Computed properties of La2Mo2C3 (C2/m)

La2Mo2C3 was built from La2Cr2C3 (C2/m; itself a constructed crystal) by replacing Cr by Mo.

Method
Structure relaxed by r2SCAN in the program VASP. Relaxed separately: PBEsol (Quantum ESPRESSO), the machine-learned potential SevenNet-l3i5 and GAM (VASP).

Computing times, on virtual CPUs of a shared Intel Xeon server
Method | k-points | One run
r2SCAN (VASP) | 10×10×6 | not given
PBEsol (Quantum ESPRESSO) | 10×10×6 | 6.5 min on 8 CPUs
GAM (VASP) | 10×10×6 | not given
SCAN (VASP) | 10×10×6 | not given
SevenNet-l3i5 | n/a | 1.1 s on 1 CPU
PBEsol+DMFT (w2dynamics) | 8×6×8 | not given
One run is the wall time to compute the 7-atom cell from scratch, at fixed geometry with those k-points, plus any analysis of its bands, orbitals and charges, which differs between methods. DMFT's k-points and times are for primitive cells, which can have fewer atoms, and one run covers its bands and all the iterations of its loop.

The cell's proportions changed by 28% as it relaxed. The formation energy's elemental references include diamond-cubic C. GAM is a nonseparable gradient functional of the Minnesota family, made for molecules, including those with transition metals. The density of states is a broadened average over interpolated bands, and can be 20% or more from the value at the Fermi level itself.

Properties
Property | Method and value
Formation energy (eV/atom) | r2SCAN gives −0.313, PBEsol gives −0.198, SevenNet-l3i5 gives −0.272, GAM gives 0.329
Volume per atom (Å³) | r2SCAN gives 17.43, PBEsol gives 16.81, SevenNet-l3i5 gives 17.35, GAM gives 17.38
Bulk modulus (GPa) | SevenNet-l3i5 gives 108
Density of states at E_F (states/eV per atom) | r2SCAN gives 0.34, PBEsol gives 0.39, GAM gives 0.50

It has no band gap in r2SCAN, and the states at the Fermi level are mainly Mo d and La d. Dynamical mean-field theory (PBEsol+DMFT in w2dynamics; U = 3.2 eV and J = 0.53 eV on Mo d; no 4f states) describes the paramagnet at 600 K. Such results depend on U and J. The paramagnet is a Fermi liquid. It has a mass enhancement of 1.0 and no large unscreened d moment.

Stability
At 0 K, SevenNet-l3i5 finds no imaginary vibration in a supercell of 56 atoms.

Structure
The crystal is monoclinic (C2/m). Its primitive cell in extended XYZ format, in Å:
7
Lattice="5.7831 -2.0602 -0.2909 5.7831 2.0602 -0.2909 -2.0356 0 5.2238" pbc="T T T"
C 0 0 0
C 3.704 0 0.598
C 5.826 0 4.044
Mo -0.055 0 4.702
Mo 9.585 0 -0.06
La 3.308 0 3.231
La 6.223 0 1.411